Relaxed structures: Ti2Ir3Sn2

Films of Ti2Ir3Sn2 with (11-20) faces were cut to different thicknesses. Each has the bulk's composition, and bare surfaces. The in-plane lattice was held at the bulk's, and all atoms relaxed.

Ti2Ir3Sn2 (R3m), relaxed in PBEsol:
{"group": "R3m", "cell": {"a": 4.391, "c": 21.487}, "sites": [["Ir", "3a", 0, 0, 0.1309], ["Ir", "3a", 0, 0, 0.381], ["Ir", "3a", 0, 0, 0.876], ["Sn", "3a", 0, 0, 0.2588], ["Sn", "3a", 0, 0, 0.7467], ["Ti", "3a", 0, 0, 0.0006], ["Ti", "3a", 0, 0, 0.5082]]}

The (11-20) surface of Ti2Ir3Sn2 (R3m), 4.4 Å film, relaxed in r2SCAN:
14
Lattice="7.651 0.0082 0 -2.5481 7.1985 0 0 0 15.1956" pbc="T T F"
Sn 3.757 5.421 6.16
Sn 1.118 1.799 6.297
Ir 3.775 2.67 6.58
Ir 6.227 0.976 6.686
Ti 1.274 7.094 6.687
Ti 6.341 3.545 6.811
Ir 1.192 4.429 6.765
Ir 2.466 0.83 8.431
Ti 5.067 7.145 8.385
Ti 2.548 3.495 8.508
Ir 4.953 4.575 8.51
Ir 2.501 6.269 8.616
Sn -0.156 5.398 8.899
Sn 5.031 1.822 9.036

The (11-20) surface of Ti2Ir3Sn2 (R3m), 4.4 Å film, relaxed in PBEsol:
14
Lattice="7.5977 0 0 -2.538 7.1699 0 0 0 15.1956" pbc="T T F"
Sn 3.743 5.395 6.15
Sn 1.103 1.786 6.295
Ir 3.752 2.652 6.598
Ir 6.162 0.969 6.676
Ti 1.248 7.052 6.675
Ti 6.292 3.533 6.82
Ir 1.19 4.409 6.766
Ir 2.459 0.824 8.429
Ti 5.023 7.118 8.375
Ti 2.517 3.468 8.521
Ir 4.893 4.554 8.52
Ir 2.483 6.237 8.598
Sn -0.166 5.371 8.901
Sn 5.012 1.81 9.045

The (11-20) surface of Ti2Ir3Sn2 (R3m), 6.6 Å film, relaxed in r2SCAN:
21
Lattice="7.651 0.0082 0 -2.5481 7.1985 0 0 0 17.3913" pbc="T T F"
Sn 3.817 5.4 6.181
Sn 1.131 1.774 6.357
Ir 6.29 0.908 6.631
Ir 3.68 2.676 6.611
Ti 6.316 3.537 6.623
Ti 1.247 7.114 6.637
Ir 1.233 4.447 6.689
Ti 7.629 0.055 8.696
Ir 2.526 0.838 8.696
Sn 5.11 1.874 8.696
Ti 2.375 3.546 8.696
Ir 4.911 4.548 8.696
Sn -0.226 5.369 8.696
Ir 2.572 6.26 8.696
Ir 1.233 4.447 10.702
Ir 6.29 0.908 10.76
Ir 3.68 2.676 10.78
Ti 6.316 3.537 10.768
Ti 1.247 7.114 10.754
Sn 1.131 1.774 11.034
Sn 3.817 5.4 11.21

The (11-20) surface of Ti2Ir3Sn2 (R3m), 6.6 Å film, relaxed in PBEsol:
21
Lattice="7.5977 0 0 -2.538 7.1699 0 0 0 17.3913" pbc="T T F"
Sn 3.8 5.374 6.175
Sn 1.117 1.759 6.371
Ir 6.233 0.887 6.63
Ir 3.655 2.663 6.625
Ti 6.272 3.524 6.635
Ti 1.232 7.074 6.644
Ir 1.226 4.432 6.689
Ti 7.576 0.048 8.696
Ir 2.511 0.837 8.696
Sn 5.091 1.871 8.696
Ti 2.336 3.52 8.696
Ir 4.849 4.532 8.696
Sn -0.239 5.345 8.696
Ir 2.548 6.23 8.696
Ir 1.226 4.432 10.702
Ti 1.232 7.074 10.747
Ir 6.233 0.887 10.761
Ir 3.655 2.663 10.767
Ti 6.272 3.524 10.757
Sn 1.117 1.759 11.02
Sn 3.8 5.374 11.216

The (11-20) surface of Ti2Ir3Sn2 (R3m), 8.8 Å film, relaxed in r2SCAN:
28
Lattice="7.651 0.0082 0 -2.5481 7.1985 0 0 0 19.5869" pbc="T T F"
Sn 3.771 5.401 6.159
Sn 1.147 1.787 6.328
Ir 6.291 0.925 6.641
Ir 3.698 2.664 6.629
Ti 6.346 3.516 6.603
Ti 1.228 7.128 6.596
Ir 1.236 4.432 6.722
Ti 7.647 0.016 8.549
Ir 4.921 4.529 8.589
Ir 2.501 6.287 8.647
Ir 2.52 0.849 8.669
Ti 2.386 3.537 8.701
Sn -0.205 5.329 8.744
Sn 5.154 1.871 8.757
Sn 1.069 1.73 10.842
Sn 3.88 5.47 10.83
Ir 3.775 2.688 10.94
Ir 1.246 4.448 10.918
Ti 1.112 7.136 10.885
Ir 6.195 0.93 10.998
Ti 6.373 3.615 11.038
Ir 2.51 0.832 12.865
Ir 5.017 4.524 12.946
Ti 2.502 3.529 12.991
Ir 2.424 6.264 12.958
Ti 5.072 7.116 12.983
Sn -0.127 5.386 13.259
Sn 5.045 1.802 13.428

The (11-20) surface of Ti2Ir3Sn2 (R3m), 8.8 Å film, relaxed in PBEsol:
28
Lattice="7.5977 0 0 -2.538 7.1699 0 0 0 19.5869" pbc="T T F"
Sn 3.749 5.375 6.148
Sn 1.13 1.773 6.344
Ir 6.228 0.908 6.636
Ir 3.674 2.647 6.65
Ti 6.301 3.512 6.613
Ti 1.206 7.084 6.604
Ir 1.23 4.413 6.737
Ti 7.591 0.006 8.541
Ir 4.867 4.51 8.579
Ir 2.478 6.257 8.644
Ir 2.511 0.844 8.666
Ti 2.361 3.512 8.716
Sn 5.14 1.868 8.765
Sn -0.216 5.299 8.763
Sn 1.053 1.714 10.824
Sn 3.871 5.453 10.822
Ir 3.747 2.672 10.943
Ir 1.242 4.429 10.921
Ti 1.092 7.097 10.871
Ir 6.136 0.925 11.008
Ti 6.322 3.591 11.046
Ir 2.499 0.828 12.85
Ir 2.405 6.232 12.937
Ti 2.475 3.499 12.982
Ir 4.959 4.493 12.951
Ti 5.032 7.097 12.974
Sn -0.139 5.358 13.243
Sn 5.018 1.79 13.439

The (11-20) surface of Ti2Ir3Sn2 (R3m), 11.0 Å film, relaxed in r2SCAN:
35
Lattice="7.651 0.0082 0 -2.5481 7.1985 0 0 0 21.7825" pbc="T T F"
Sn 3.778 5.391 6.144
Sn 1.159 1.793 6.32
Ir 6.312 0.916 6.625
Ir 3.697 2.664 6.629
Ti 6.345 3.515 6.585
Ti 1.248 7.124 6.6
Ir 1.235 4.446 6.704
Ti -0.002 0.01 8.553
Ir 4.93 4.511 8.643
Ir 2.529 0.852 8.719
Sn 5.139 1.858 8.716
Ti 2.368 3.541 8.68
Sn -0.207 5.352 8.696
Ir 2.507 6.274 8.669
Ir 6.213 0.894 10.891
Sn 1.079 1.701 10.891
Ir 3.718 2.689 10.891
Ti 6.339 3.63 10.891
Ir 1.208 4.475 10.891
Sn 3.905 5.456 10.891
Ti 1.125 7.117 10.891
Ir 2.529 0.852 13.063
Sn 5.139 1.858 13.067
Ti 2.368 3.541 13.102
Ir 4.93 4.511 13.14
Sn -0.207 5.352 13.087
Ir 2.507 6.274 13.114
Ti -0.002 0.01 13.23
Ir 1.235 4.446 15.078
Ir 6.312 0.916 15.158
Ir 3.697 2.664 15.154
Ti 6.345 3.515 15.197
Ti 1.248 7.124 15.182
Sn 1.159 1.793 15.463
Sn 3.778 5.391 15.639

The (11-20) surface of Ti2Ir3Sn2 (R3m), 11.0 Å film, relaxed in PBEsol:
35
Lattice="7.5977 0 0 -2.538 7.1699 0 0 0 21.7825" pbc="T T F"
Sn 3.758 5.367 6.143
Sn 1.142 1.778 6.341
Ir 6.249 0.9 6.625
Ir 3.671 2.649 6.65
Ti 6.295 3.508 6.601
Ti 1.226 7.083 6.621
Ir 1.229 4.428 6.72
Ti -0.005 0.011 8.552
Ir 4.873 4.491 8.635
Ir 2.519 0.849 8.725
Sn 5.12 1.853 8.725
Ti 2.338 3.516 8.693
Sn -0.219 5.326 8.715
Ir 2.487 6.242 8.677
Ir 6.16 0.876 10.891
Sn 1.065 1.684 10.891
Ir 3.69 2.674 10.891
Ti 6.293 3.606 10.891
Ir 1.21 4.455 10.891
Sn 3.9 5.432 10.891
Ti 1.108 7.079 10.891
Ir 2.519 0.849 13.058
Sn 5.12 1.853 13.058
Ti 2.338 3.516 13.089
Ir 4.873 4.491 13.148
Sn -0.219 5.326 13.068
Ir 2.487 6.242 13.105
Ti -0.005 0.011 13.23
Ir 3.671 2.649 15.133
Ir 1.229 4.428 15.062
Ir 6.249 0.9 15.158
Ti 6.295 3.508 15.181
Ti 1.226 7.083 15.161
Sn 1.142 1.778 15.442
Sn 3.758 5.367 15.639
